Relaxed structures from a DFT study of interstitial H near the interface of SiO2 on Si0.75Ge0.25(110) strained to Si

They can include metastable forms and reference structures, such as a clean host or a free molecule. Learned potentials proposed many of the starting structures, and made any amorphous part.

A periodic cell (Ge24H7O73Si128, charge +1), relaxed in r2SCAN:
232
Lattice="10.8886 0 0 0 11.5491 0 -0.1192 0.8476 31.2664" pbc="T T T"
Si 1.495 4.087 0.536
Si 1.484 0.341 0.639
Si 7.947 2.156 0.64
Si 7.966 6.089 0.649
Si 2.863 6.019 0.652
Si 1.48 7.904 0.739
Si 2.717 9.898 0.682
Si 6.632 0.221 0.845
Si 2.907 2.21 0.775
Si 6.691 4.133 0.812
Si 6.706 8.046 0.85
Si 8.074 9.94 0.791
Si 0.004 0.311 2.522
Si 9.491 2.206 2.465
Si 0.019 4.119 2.458
Si 9.481 6.012 2.484
Ge 10.871 7.953 2.606
Si 9.528 9.943 2.613
Si 4.014 6.058 2.705
Si 3.98 9.898 2.688
Si 5.34 0.247 2.769
Si 4.048 2.19 2.788
Ge 5.405 4.135 2.789
Ge 5.392 7.995 2.798
Si 8.149 2.196 4.468
Si 1.282 4.158 4.494
Si 8.189 6.045 4.513
Si 1.239 0.276 4.553
Si 6.773 0.289 4.612
Ge 2.617 2.203 4.649
Si 2.664 6.043 4.605
Si 1.305 7.944 4.628
Ge 2.641 9.906 4.635
Ge 8.177 9.906 4.602
Si 6.842 4.133 4.655
Si 6.816 7.95 4.678
Si 10.845 0.249 6.515
Ge 9.456 2.171 6.483
Ge 10.862 4.148 6.498
Si 4.076 6.043 6.509
Si 9.492 6.086 6.477
Si 5.453 0.258 6.561
Ge 4.073 2.209 6.598
Si 5.464 4.145 6.558
Si 5.428 7.972 6.578
Si 10.853 7.981 6.558
Si 4.078 9.9 6.565
Si 9.506 9.893 6.58
Ge 8.118 6.061 8.433
Ge 1.338 0.269 8.478
Si 6.785 0.266 8.493
Si 2.697 2.22 8.537
Si 8.119 2.19 8.473
Si 1.33 4.106 8.483
Si 6.769 4.103 8.497
Ge 2.711 6.05 8.477
Si 1.334 7.996 8.482
Si 6.745 8.006 8.53
Si 2.731 9.876 8.503
Si 8.14 9.899 8.499
Si 9.485 2.187 10.398
Si -0.017 4.085 10.413
Si 4.072 6.084 10.435
Ge 9.54 6.061 10.407
Si 0.012 8.019 10.437
Si 9.509 9.9 10.416
Si -0.04 11.82 10.445
Ge 5.401 11.815 10.449
Si 4.009 2.201 10.471
Ge 5.412 4.124 10.464
Si 5.424 7.987 10.482
Si 4.031 9.863 10.472
Si 8.131 2.191 12.329
Si 2.676 2.187 12.401
Si 1.315 4.1 12.355
Si 6.78 4.093 12.418
Ge 2.673 6.063 12.359
Ge 8.131 6.053 12.392
Si 1.306 8.019 12.412
Si 6.741 7.992 12.438
Si 2.704 9.9 12.423
Ge 8.159 9.898 12.389
Si 1.341 11.805 12.366
Si 6.774 11.833 12.405
Si 4.056 2.171 14.31
Ge 9.517 2.215 14.263
Si 5.424 4.071 14.337
Si 0.005 4.15 14.302
Ge 4.099 6.065 14.337
Si 9.528 6.062 14.315
Si 5.417 11.824 14.327
Si -0.03 7.979 14.36
Si 5.423 8.033 14.398
Si 4.03 9.919 14.394
Si 9.485 9.865 14.377
Ge 0.014 11.78 14.357
Si 1.457 4.098 16.158
Ge 8.077 6.054 16.205
Si 2.777 2.167 16.269
Ge 8.196 2.19 16.283
Si 6.739 4.09 16.275
Si 2.729 6.033 16.271
Si 8.078 9.907 16.263
Si 1.353 11.847 16.346
Si 6.75 11.824 16.263
Ge 1.311 7.971 16.367
Si 6.691 8.018 16.391
Si 2.712 9.922 16.386
Si 0.186 4.193 18.074
Si 9.519 5.942 18.06
Si 4.11 2.179 18.224
Si 9.664 2.326 18.192
Si 5.442 4.107 18.247
Si 4.035 5.988 18.213
Si 9.415 9.966 18.168
Si 5.447 11.795 18.224
Si 10.672 7.974 18.254
Si -0.036 11.812 18.273
Si 5.293 7.943 18.372
Si 3.999 9.968 18.397
H 3.182 2.169 19.396
O 8.632 2.757 19.408
O 8.6 5.511 19.367
O 1.042 4.338 19.494
O 6.442 11.74 19.54
O 6.386 4.109 19.609
O 3.102 5.991 19.57
O 8.527 10.093 19.558
O 0.848 11.579 19.647
O 6.12 7.674 19.797
O 3.113 10.252 19.776
Si 7.965 4.136 19.947
Si 1.911 5.336 20.434
Si 0.276 7.917 20.538
Si 7.436 10.863 20.459
Si 1.763 10.64 20.598
O 1.014 6.545 21.025
O 1.053 9.255 21.044
H 9.835 7.94 21.18
Si 6.129 8.196 21.321
O 6.66 9.724 21.312
O 8.272 4.15 21.51
O 8.116 11.891 21.506
O 2.508 4.498 21.67
O 4.647 8.222 21.994
O 1.957 11.452 21.978
O 7.007 7.229 22.305
O 3.128 2.095 22.613
O 4.971 3.99 22.575
Si 3.376 3.692 22.736
Si 7.725 0.843 22.991
O 6.645 2.033 22.986
Si 8.738 4.614 22.961
O 9.203 6.173 23.05
Si 2.107 0.978 23.174
O 9.981 3.723 23.46
Si 8.115 7.292 23.5
Si 6.106 3.422 23.596
Si 4.472 8.339 23.598
O 0.732 1.691 23.656
O 8.439 8.887 23.676
O 9.061 1.263 23.774
O 7.384 4.387 23.847
O 7.025 11.183 23.774
O 3.225 9.276 23.976
Si 10.227 2.294 24.178
O 4.165 6.862 24.212
H 0.358 9.656 24.191
O 2.955 4.072 24.266
O 5.836 8.94 24.253
Si 7.24 9.736 24.409
O 2.679 11.752 24.483
O 5.356 3.248 25.035
O 0.82 9.873 25.004
Si 2.4 10.234 24.986
O 7.82 6.875 25.066
Si 3.918 3.797 25.547
Si 3.658 6.687 25.741
O 10.13 2.532 25.79
O 2.054 6.942 25.841
O 7.595 9.974 25.973
O 10.306 7.137 26.095
O 9.061 4.885 26.332
O 4.05 5.225 26.313
Si 8.823 6.482 26.275
H 6.601 0.75 26.438
O 3.257 2.691 26.508
O 2.876 10.008 26.526
O 4.41 7.835 26.587
Si 9.467 3.445 26.946
Si 0.826 7.033 26.87
Si 6.745 10.945 26.969
O 5.316 10.276 27.213
Si 4.093 9.259 27.283
O 8.136 2.814 27.635
O 8.2 7.054 27.657
O 1.404 1.3 27.814
Si 2.67 2.297 27.942
O 0.89 5.789 27.884
O 1.015 8.307 27.866
O 10.49 3.599 28.2
O 7.46 10.997 28.425
O 9.64 9.483 28.613
O 9.879 12.07 28.553
O 2.182 3.641 28.716
O 3.774 1.516 28.834
Si 0.803 4.482 28.804
O 3.87 8.857 28.844
Si 0.308 9.25 28.911
Si 7.491 3.372 29.012
O 7.487 4.979 29.003
Si 7.509 6.578 29.026
Si 0.544 12.162 28.982
O 5.951 2.908 29.101
O 6 7.164 29.143
Si 8.905 10.878 29.066
O 1.088 10.62 29.175
Si 4.822 2.1 29.914
Si 4.794 7.989 29.858
O 8.338 2.879 30.318
O 8.436 7.046 30.319
O 0.655 1.354 30.41
O 0.547 4.902 30.353
O 0.297 8.513 30.48
O 3.8 6.973 30.647
H 10.415 7.914 30.585
O 8.866 10.864 30.675
O 5.529 0.927 30.771
H 3.52 10.721 30.793
O 4.001 3.07 30.916
O 5.497 9.024 30.879
H 5.597 5.031 30.965

A periodic cell (Ge24H7O73Si128, net moment 1 μB), relaxed in r2SCAN:
232
Lattice="10.8886 0 0 0 11.5491 0 -0.1192 0.8476 31.2664" pbc="T T T"
H 8.414 4.433 0.318
Si 1.511 0.327 0.617
Si 1.495 4.098 0.552
Si 8.064 6.091 0.611
Si 1.464 7.905 0.642
Si 7.959 2.103 0.661
Si 2.85 6.034 0.678
Si 2.736 9.881 0.699
Si 2.904 2.218 0.777
Si 6.719 8.008 0.825
Si 8.075 9.917 0.794
Si 6.625 0.189 0.851
Si 6.769 4.115 0.895
Si 0.021 0.293 2.508
Si 9.513 2.189 2.471
Si 0.019 4.118 2.462
Si 9.512 6.028 2.491
Ge 0.027 7.954 2.573
Si 9.541 9.922 2.614
Si 4.02 6.06 2.708
Si 3.987 9.899 2.695
Si 5.346 0.239 2.781
Si 4.042 2.171 2.794
Ge 5.377 4.128 2.825
Ge 5.402 7.995 2.777
Si 1.241 0.26 4.55
Si 8.159 2.188 4.465
Si 1.287 4.153 4.493
Si 8.203 6.05 4.505
Si 6.784 0.285 4.615
Si 2.667 6.044 4.605
Si 1.301 7.943 4.615
Ge 2.65 9.895 4.642
Ge 8.186 9.901 4.598
Ge 2.612 2.191 4.656
Si 6.858 4.13 4.656
Si 6.822 7.946 4.664
Si 10.847 0.241 6.511
Ge 9.464 2.168 6.481
Ge -0.022 4.149 6.495
Si 4.081 6.04 6.505
Si 9.493 6.086 6.475
Si 5.458 0.254 6.56
Ge 4.078 2.205 6.596
Si 5.471 4.142 6.555
Si 5.433 7.969 6.567
Si 10.859 7.977 6.552
Si 4.083 9.896 6.567
Si 9.508 9.886 6.58
Ge 8.122 6.058 8.432
Ge 1.341 0.266 8.472
Si 6.789 0.263 8.49
Si 2.699 2.219 8.534
Si 8.123 2.188 8.468
Si 1.332 4.105 8.481
Si 6.772 4.1 8.495
Ge 2.715 6.048 8.473
Si 1.335 7.994 8.478
Si 6.747 8.002 8.523
Si 2.734 9.873 8.502
Si 8.142 9.895 8.498
Si 9.486 2.187 10.394
Si -0.014 4.085 10.411
Si 4.072 6.084 10.431
Ge 9.54 6.061 10.406
Si 0.015 8.018 10.434
Si 9.51 9.898 10.414
Si -0.038 11.819 10.439
Ge 5.402 11.814 10.445
Si 4.008 2.2 10.469
Ge 5.413 4.123 10.461
Si 5.426 7.985 10.477
Si 4.032 9.862 10.471
Si 8.129 2.192 12.322
Si 2.675 2.187 12.399
Si 1.315 4.101 12.354
Si 6.778 4.094 12.415
Ge 2.673 6.064 12.354
Ge 8.131 6.053 12.391
Si 1.304 8.02 12.41
Si 6.74 7.992 12.435
Si 2.704 9.9 12.42
Ge 8.159 9.899 12.387
Si 1.34 11.805 12.361
Si 6.772 11.834 12.402
Si 4.052 2.173 14.308
Ge 9.515 2.218 14.254
Si 5.421 4.074 14.335
Si 0.004 4.153 14.3
Ge 4.096 6.067 14.334
Si 9.525 6.064 14.315
Si 5.415 11.827 14.324
Si -0.032 7.982 14.358
Si 5.422 8.034 14.394
Si 4.027 9.921 14.391
Si 9.481 9.867 14.377
Ge 0.011 11.783 14.35
Si 1.451 4.101 16.159
Ge 8.074 6.056 16.207
Si 2.772 2.17 16.266
Ge 8.197 2.196 16.273
Si 6.734 4.093 16.274
Si 2.722 6.037 16.267
Si 8.075 9.911 16.264
Si 6.751 11.83 16.256
Si 1.346 11.851 16.34
Ge 1.302 7.975 16.367
Si 6.688 8.022 16.389
Si 2.706 9.926 16.38
Si 0.184 4.197 18.077
Si 9.512 5.943 18.065
Si 4.106 2.184 18.22
Si 9.66 2.328 18.183
Si 5.434 4.113 18.244
Si 4.026 5.995 18.207
Si 9.405 9.972 18.175
Si 5.448 11.804 18.214
Si 10.662 7.978 18.257
Si -0.04 11.814 18.268
Si 5.281 7.951 18.363
Si 3.997 9.981 18.384
H 3.182 2.17 19.394
O 8.615 2.753 19.388
O 8.594 5.508 19.371
O 1.04 4.342 19.497
O 6.436 11.748 19.534
O 6.376 4.113 19.607
O 3.09 6.003 19.562
O 8.518 10.105 19.565
O 0.85 11.589 19.637
O 6.093 7.684 19.795
O 3.124 10.28 19.764
Si 7.957 4.13 19.944
Si 1.905 5.348 20.435
Si 0.274 7.933 20.539
Si 7.421 10.871 20.465
Si 1.772 10.656 20.591
O 1.001 6.553 21.02
O 1.078 9.26 21.015
H 9.838 7.974 21.186
Si 6.098 8.205 21.321
O 6.633 9.733 21.305
O 8.27 4.122 21.504
O 8.088 11.902 21.515
O 2.51 4.524 21.674
O 4.617 8.231 21.994
O 1.972 11.474 21.96
O 6.981 7.227 22.285
O 3.112 2.115 22.59
O 4.965 4.002 22.579
Si 3.369 3.705 22.74
Si 8.736 4.612 22.95
Si 7.708 0.848 23.007
O 6.615 2.029 23.006
O 9.189 6.176 22.997
Si 2.099 0.994 23.164
O 9.985 3.739 23.458
Si 8.102 7.289 23.47
O 0.723 1.706 23.642
Si 6.095 3.43 23.606
Si 4.438 8.35 23.602
O 8.414 8.883 23.653
O 9.045 1.293 23.771
O 7.384 4.386 23.836
O 7.024 11.182 23.789
O 3.196 9.29 23.983
Si 10.223 2.307 24.181
O 4.114 6.874 24.207
O 5.814 8.94 24.238
O 2.943 4.072 24.269
Si 7.223 9.725 24.409
O 2.699 11.794 24.473
H 0.361 9.243 24.842
O 0.785 10.103 24.839
O 5.349 3.284 25.047
O 7.823 6.856 25.026
Si 2.386 10.283 24.978
Si 3.902 3.815 25.559
Si 3.606 6.709 25.742
O 10.127 2.549 25.789
O 2 6.96 25.844
O 7.578 9.93 25.974
O 10.284 7.18 26.115
O 9.078 4.902 26.334
O 4.009 5.25 26.313
Si 8.804 6.495 26.266
O 3.263 2.703 26.522
O 2.866 10.039 26.512
H 6.644 12.261 26.483
O 4.364 7.861 26.57
Si 0.8 7.052 26.922
Si 9.465 3.457 26.955
Si 6.759 10.898 27.002
O 5.306 10.269 27.231
Si 4.06 9.276 27.293
O 8.129 2.821 27.63
O 8.1 7.073 27.594
O 1.388 1.331 27.801
O 0.858 5.784 27.896
O 1.018 8.328 27.875
Si 2.657 2.312 27.954
O 10.48 3.596 28.213
O 7.487 10.909 28.445
O 9.875 12.054 28.555
O 2.178 3.663 28.718
O 9.695 9.454 28.69
Si 0.788 4.483 28.827
O 3.826 8.864 28.848
O 3.755 1.536 28.858
Si 7.477 3.385 29.006
O 7.488 4.989 28.959
Si 7.405 6.592 28.962
O 5.859 7.086 29.021
Si 0.366 9.203 29.049
Si 0.549 12.145 28.965
O 5.935 2.922 29.088
O 1.124 10.635 29.129
Si 8.943 10.833 29.088
Si 4.748 7.951 29.829
Si 4.818 2.12 29.924
O 8.234 7.165 30.238
O 8.303 2.884 30.322
O 0.67 1.349 30.397
O 0.542 4.877 30.377
O 0.479 8.527 30.512
O 3.776 6.949 30.655
O 8.872 10.908 30.698
O 5.531 0.941 30.769
O 5.538 8.944 30.831
H 3.58 10.739 30.839
O 4.025 3.103 30.938
H 5.829 5.082 30.933

A periodic cell (Ge24H7O73Si128, net moment 1 μB), relaxed in r2SCAN:
232
Lattice="10.8886 0 0 0 11.5491 0 -0.1192 0.8476 31.2664" pbc="T T T"
Si 1.512 0.291 0.624
Si 7.961 2.154 0.623
Si 8.002 6.06 0.634
Si 2.916 6.061 0.736
Si 1.483 7.895 0.667
Si 2.766 9.867 0.729
Si 2.908 2.182 0.823
Si 6.708 4.125 0.843
Si 6.741 8.023 0.845
Si 8.091 9.928 0.803
Si 6.649 0.215 0.859
Si 1.653 4.121 0.912
Si 0.027 0.294 2.514
Si 9.515 2.192 2.465
Si 9.509 6.028 2.493
Si 0.015 4.12 2.571
Ge 0.034 7.951 2.584
Si 9.553 9.923 2.63
Si 4.086 6.061 2.744
Si 4.041 9.883 2.711
Si 5.404 0.223 2.816
Si 4.087 2.139 2.812
Ge 5.42 4.104 2.815
Ge 5.465 7.986 2.829
Si 8.187 2.184 4.482
Si 8.221 6.035 4.524
Si 1.265 0.262 4.551
Si 1.296 4.154 4.565
Si 2.689 6.04 4.615
Si 1.322 7.939 4.624
Ge 2.673 9.893 4.642
Ge 8.23 9.898 4.634
Si 6.826 0.272 4.652
Ge 2.634 2.194 4.657
Si 6.875 4.117 4.666
Si 6.868 7.949 4.712
Si -0.009 0.241 6.524
Ge 9.491 2.164 6.499
Si 4.098 6.037 6.519
Si 9.522 6.075 6.493
Si 5.475 0.251 6.578
Ge 4.091 2.201 6.606
Ge 0.007 4.142 6.564
Si 5.486 4.137 6.564
Si -0.002 7.969 6.568
Si 5.451 7.967 6.591
Si 4.098 9.893 6.578
Si 9.548 9.884 6.608
Ge 8.136 6.057 8.441
Ge 1.364 0.265 8.489
Si 6.805 0.26 8.507
Si 8.14 2.183 8.481
Si 1.355 4.102 8.534
Si 6.789 4.096 8.503
Ge 2.737 6.044 8.492
Si 1.356 7.987 8.495
Si 6.763 8.002 8.543
Si 2.751 9.869 8.515
Si 8.162 9.893 8.513
Si 2.721 2.216 8.552
Si 9.499 2.183 10.41
Si -0.003 4.082 10.446
Si 4.091 6.081 10.447
Ge 9.552 6.058 10.418
Si 0.027 8.014 10.445
Si 9.525 9.896 10.429
Si 4.026 2.197 10.484
Ge 5.43 4.12 10.469
Si 5.44 7.984 10.494
Si 4.045 9.859 10.484
Si -0.024 11.817 10.451
Ge 5.417 11.809 10.459
Si 8.139 2.189 12.337
Si 2.685 2.185 12.409
Si 1.324 4.099 12.381
Si 6.79 4.092 12.424
Ge 2.683 6.061 12.367
Ge 8.14 6.051 12.401
Si 1.314 8.016 12.422
Si 6.752 7.991 12.449
Si 2.712 9.897 12.429
Ge 8.17 9.897 12.399
Si 1.35 11.804 12.374
Si 6.784 11.831 12.413
Si 4.059 2.171 14.317
Ge 9.52 2.215 14.273
Si 5.428 4.072 14.34
Si 0.007 4.151 14.32
Ge 4.103 6.066 14.346
Si 9.53 6.063 14.326
Si 5.42 11.824 14.327
Si -0.028 7.979 14.366
Si 5.428 8.034 14.402
Si 4.032 9.919 14.4
Si 9.489 9.865 14.388
Ge 0.017 11.781 14.362
Si 1.452 4.101 16.173
Ge 8.077 6.056 16.217
Si 2.771 2.17 16.269
Ge 8.197 2.192 16.291
Si 6.739 4.092 16.276
Si 2.724 6.036 16.276
Si 8.079 9.911 16.272
Si 6.75 11.826 16.258
Ge 1.303 7.973 16.374
Si 6.691 8.021 16.393
Si 2.703 9.923 16.384
Si 1.349 11.851 16.352
Si 0.183 4.199 18.088
Si 9.513 5.946 18.076
Si 4.1 2.184 18.219
Si 9.659 2.332 18.202
Si 5.432 4.111 18.237
Si 4.027 5.992 18.214
Si 9.41 9.977 18.181
Si 5.429 11.798 18.2
Si 10.665 7.981 18.266
Si -0.036 11.819 18.281
Si 5.283 7.949 18.36
Si 3.986 9.971 18.387
H 3.179 2.171 19.397
O 8.628 2.763 19.419
O 8.597 5.512 19.385
O 1.035 4.344 19.51
O 6.42 11.741 19.514
O 6.373 4.11 19.598
O 3.099 5.992 19.575
O 8.525 10.12 19.571
O 0.846 11.59 19.657
O 6.112 7.688 19.783
O 3.108 10.26 19.77
Si 7.948 4.137 19.954
Si 1.909 5.343 20.446
Si 0.274 7.927 20.547
Si 7.408 10.88 20.451
Si 1.766 10.65 20.604
O 1.014 6.557 21.032
O 1.055 9.265 21.049
H 9.836 7.952 21.193
Si 6.103 8.213 21.306
O 6.639 9.739 21.3
O 8.211 4.147 21.522
O 8.04 11.934 21.494
O 2.505 4.509 21.682
O 4.614 8.258 21.96
O 1.972 11.46 21.98
O 6.97 7.237 22.284
O 3.133 2.104 22.607
O 4.955 4.014 22.613
Si 3.362 3.7 22.757
Si 7.687 0.863 22.995
Si 8.711 4.617 22.962
O 9.162 6.179 23.034
O 6.586 2.033 23.058
Si 2.111 0.991 23.176
O 9.983 3.744 23.414
Si 8.074 7.298 23.484
O 0.731 1.711 23.629
Si 4.45 8.379 23.568
O 9.064 1.285 23.689
Si 6.073 3.441 23.652
O 8.419 8.888 23.652
O 7.044 11.194 23.802
O 7.379 4.375 23.874
O 3.211 9.32 23.958
Si 10.217 2.309 24.127
O 4.161 6.897 24.171
O 5.819 8.971 24.209
H 0.384 9.593 24.185
O 2.906 4.061 24.279
Si 7.232 9.734 24.412
O 2.677 11.782 24.495
O 7.749 6.884 25.038
O 0.803 9.931 24.979
Si 2.39 10.259 24.995
O 5.31 3.319 25.089
Si 3.855 3.853 25.586
O 10.057 2.526 25.728
Si 3.612 6.773 25.694
O 2.029 7.152 25.697
O 10.237 7.179 26.005
O 7.576 9.913 25.98
Si 8.774 6.494 26.238
O 8.998 4.89 26.273
O 3.944 5.31 26.295
O 2.861 10.025 26.531
H 6.716 12.261 26.523
O 3.219 2.776 26.59
O 4.404 7.882 26.554
Si 0.792 7.037 26.727
Si 9.379 3.435 26.876
Si 6.779 10.887 27.02
O 5.298 10.313 27.218
O 0.951 5.553 27.334
Si 4.082 9.284 27.296
O 8.062 2.789 27.579
O 8.169 7.041 27.634
O 1.375 1.306 27.798
O 0.953 8.089 27.942
Si 2.602 2.332 28.004
O 10.406 3.568 28.114
Si 0.722 4.536 28.55
O 7.492 10.836 28.471
O 9.885 11.975 28.54
O 9.688 9.371 28.722
O 2.053 3.654 28.793
O 3.87 8.854 28.848
O 3.698 1.548 28.9
O 7.395 4.947 28.894
Si 0.564 12.055 28.941
Si 7.441 3.347 28.973
Si 7.46 6.542 28.992
Si 0.367 9.104 29.04
O 1.138 10.534 29.021
O 5.912 2.863 29.096
O 5.97 7.16 29.123
Si 8.955 10.767 29.102
O 0.351 5.33 29.918
Si 4.78 7.978 29.873
Si 4.782 2.112 29.958
H 10.453 5.889 29.971
O 8.313 2.906 30.282
O 8.406 6.907 30.289
O 0.689 1.221 30.391
O 0.499 8.507 30.538
O 3.8 6.963 30.675
O 8.898 10.876 30.709
O 5.492 0.945 30.822
H 3.568 10.733 30.836
O 3.986 3.119 30.944
O 5.509 8.998 30.893
H 5.622 5.031 30.987

A periodic cell (Ge24H7O73Si128, charge -1), relaxed in r2SCAN:
232
Lattice="10.8886 0 0 0 11.5491 0 -0.1192 0.8476 31.2664" pbc="T T T"
Si 1.869 4.205 0.087
Si 1.478 0.385 0.611
Si 7.923 2.196 0.627
Si 7.977 6.084 0.646
Si 2.928 2.237 0.74
Si 1.437 7.952 0.734
Si 2.693 9.934 0.738
Si 6.655 0.224 0.84
Si 6.652 4.162 0.838
Si 2.912 6.174 0.761
Si 6.784 8.088 0.855
Si 8.13 9.975 0.86
Si 0.121 4.149 2.315
Si 9.508 2.295 2.448
Si -0.003 0.375 2.507
Si 9.518 5.99 2.476
Ge 10.868 7.965 2.621
Si 3.988 9.936 2.703
Si 9.576 9.978 2.666
Si 5.341 0.283 2.764
Si 4.026 2.208 2.783
Ge 5.387 4.148 2.823
Si 4.032 6.09 2.786
Ge 5.402 8.027 2.778
Si 8.155 2.224 4.447
Si 1.233 4.191 4.439
Si 1.241 0.317 4.536
Si 8.195 6.071 4.482
Si 6.772 0.327 4.61
Ge 2.598 2.254 4.645
Si 2.643 6.058 4.642
Si 1.295 7.967 4.632
Ge 2.632 9.933 4.639
Ge 8.173 9.946 4.612
Si 6.851 4.155 4.663
Si 6.826 7.98 4.662
Si 10.844 0.277 6.502
Ge 9.458 2.202 6.468
Ge -0.018 4.177 6.481
Si 4.068 6.065 6.522
Si 9.486 6.108 6.46
Si 5.44 0.287 6.552
Ge 4.06 2.238 6.589
Si 5.461 4.169 6.559
Si 5.421 7.999 6.56
Si 10.847 8.005 6.561
Si 4.067 9.926 6.565
Si 9.505 9.921 6.586
Ge 8.112 6.084 8.418
Ge 1.333 0.292 8.469
Si 6.777 0.29 8.482
Si 2.689 2.246 8.533
Si 8.118 2.211 8.46
Si 1.317 4.128 8.48
Si 6.765 4.122 8.493
Ge 2.704 6.07 8.487
Si 1.323 8.016 8.485
Si 6.736 8.028 8.518
Si 2.723 9.896 8.502
Si 8.132 9.922 8.498
Ge 5.393 0.285 10.44
Si 10.842 0.289 10.437
Si 9.475 2.204 10.392
Si -0.025 4.103 10.412
Si 4.063 6.102 10.439
Ge 9.528 6.078 10.397
Si 0.002 8.036 10.438
Si 9.499 9.918 10.416
Si 3.997 2.22 10.467
Ge 5.405 4.141 10.459
Si 5.417 8.004 10.476
Si 4.022 9.88 10.469
Si 8.119 2.204 12.322
Si 2.666 2.201 12.398
Si 1.303 4.114 12.357
Si 6.767 4.106 12.415
Ge 2.664 6.076 12.361
Ge 8.121 6.065 12.386
Si 1.294 8.032 12.413
Si 6.729 8.005 12.436
Si 2.695 9.912 12.419
Ge 8.147 9.912 12.389
Si 1.33 11.818 12.36
Si 6.759 11.848 12.399
Si 4.04 2.179 14.31
Ge 9.505 2.224 14.255
Si 5.411 4.08 14.336
Si -0.007 4.16 14.304
Ge 4.084 6.074 14.341
Si 9.513 6.071 14.312
Si 5.405 11.834 14.323
Si -0.044 7.988 14.359
Si 5.413 8.04 14.398
Si 4.017 9.927 14.392
Si 9.47 9.874 14.378
Ge 0.002 11.788 14.351
Si 1.437 4.102 16.166
Ge 8.068 6.057 16.208
Si 2.758 2.17 16.267
Ge 8.189 2.196 16.276
Si 6.727 4.094 16.272
Si 2.71 6.038 16.275
Si 8.066 9.911 16.268
Si 6.741 11.83 16.256
Si 1.333 11.85 16.344
Ge 1.287 7.975 16.369
Si 6.678 8.02 16.395
Si 2.693 9.924 16.38
Si 0.176 4.192 18.088
Si 9.503 5.938 18.069
Si 4.094 2.178 18.217
Si 9.649 2.325 18.19
Si 5.424 4.106 18.237
Si 4.014 5.986 18.212
Si 9.393 9.966 18.18
Si 5.432 11.793 18.207
Si 10.652 7.972 18.262
Si -0.051 11.809 18.275
Si 5.274 7.939 18.372
Si 3.986 9.967 18.38
H 3.177 2.166 19.397
O 8.605 2.751 19.398
O 8.581 5.503 19.374
O 1.032 4.332 19.51
O 6.411 11.725 19.532
O 6.362 4.107 19.603
O 3.093 5.979 19.579
O 8.501 10.091 19.568
O 0.842 11.58 19.642
O 6.081 7.66 19.805
O 3.116 10.265 19.763
Si 7.94 4.127 19.947
Si 1.903 5.331 20.451
Si 0.269 7.92 20.543
Si 7.396 10.851 20.464
Si 1.766 10.643 20.592
O 1.002 6.544 21.026
O 1.069 9.25 21.016
H 9.834 7.955 21.194
Si 6.097 8.174 21.335
O 6.616 9.709 21.306
O 8.236 4.124 21.508
O 8.053 11.892 21.507
O 2.499 4.507 21.694
O 4.623 8.186 22.022
O 1.978 11.46 21.958
O 6.996 7.203 22.291
O 3.111 2.098 22.609
O 4.955 3.988 22.598
Si 3.361 3.689 22.764
Si 7.687 0.827 23.007
O 6.603 2.015 23.031
Si 8.724 4.594 22.955
O 9.194 6.151 23.013
Si 2.096 0.971 23.171
O 9.972 3.702 23.428
Si 8.114 7.273 23.484
O 0.715 1.681 23.632
Si 6.085 3.42 23.629
Si 4.457 8.319 23.632
O 8.43 8.869 23.632
O 9.042 1.252 23.743
O 7.008 11.154 23.784
O 7.378 4.373 23.85
O 3.227 9.277 23.999
Si 10.209 2.275 24.162
O 5.844 8.9 24.25
O 2.934 4.051 24.292
O 4.13 6.852 24.256
Si 7.246 9.702 24.407
O 2.681 11.762 24.478
O 0.789 10.049 24.822
O 7.845 6.865 25.048
H 0.36 9.2 24.951
Si 2.385 10.249 24.989
O 5.342 3.283 25.068
Si 3.887 3.788 25.591
O 10.09 2.515 25.76
Si 3.613 6.698 25.792
O 2.015 6.989 25.875
O 7.641 9.913 25.958
O 10.303 7.173 26.135
O 9.087 4.886 26.309
O 3.981 5.222 26.348
Si 8.825 6.482 26.29
O 3.268 2.637 26.519
O 2.85 10.001 26.524
H 6.781 12.264 26.492
O 4.382 7.844 26.621
Si 9.434 3.427 26.929
Si 0.81 6.998 26.957
Si 6.813 10.886 26.98
O 5.32 10.313 27.068
Si 4.101 9.3 27.281
O 8.08 2.82 27.584
O 8.149 7.033 27.642
O 1.388 1.192 27.757
O 0.876 5.65 27.803
Si 2.643 2.19 27.935
O 1.007 8.213 27.993
O 10.439 3.517 28.182
O 7.477 10.819 28.449
O 9.862 11.976 28.535
O 2.109 3.509 28.687
O 3.747 1.411 28.835
Si 0.756 4.392 28.803
O 9.673 9.379 28.756
O 7.305 4.966 28.893
O 3.938 8.999 28.859
O 5.906 2.808 29.018
Si 7.413 3.367 28.963
Si 7.421 6.562 29.005
Si 0.536 12.072 28.958
O 5.94 7.217 29.098
Si 0.342 9.131 29.131
Si 8.929 10.776 29.116
O 1.1 10.563 29.16
Si 4.836 1.98 29.892
Si 4.879 8.162 29.89
H 2.725 5.227 30.187
O 8.269 2.945 30.284
O 0.419 4.807 30.331
O 8.328 6.953 30.3
O 0.659 1.318 30.365
O 0.449 8.508 30.612
O 5.626 0.837 30.722
O 8.872 10.916 30.717
O 5.744 9.204 30.77
O 3.949 7.301 30.868
H 3.53 10.754 30.871
O 4.084 2.916 30.956
H 5.542 5.063 30.999
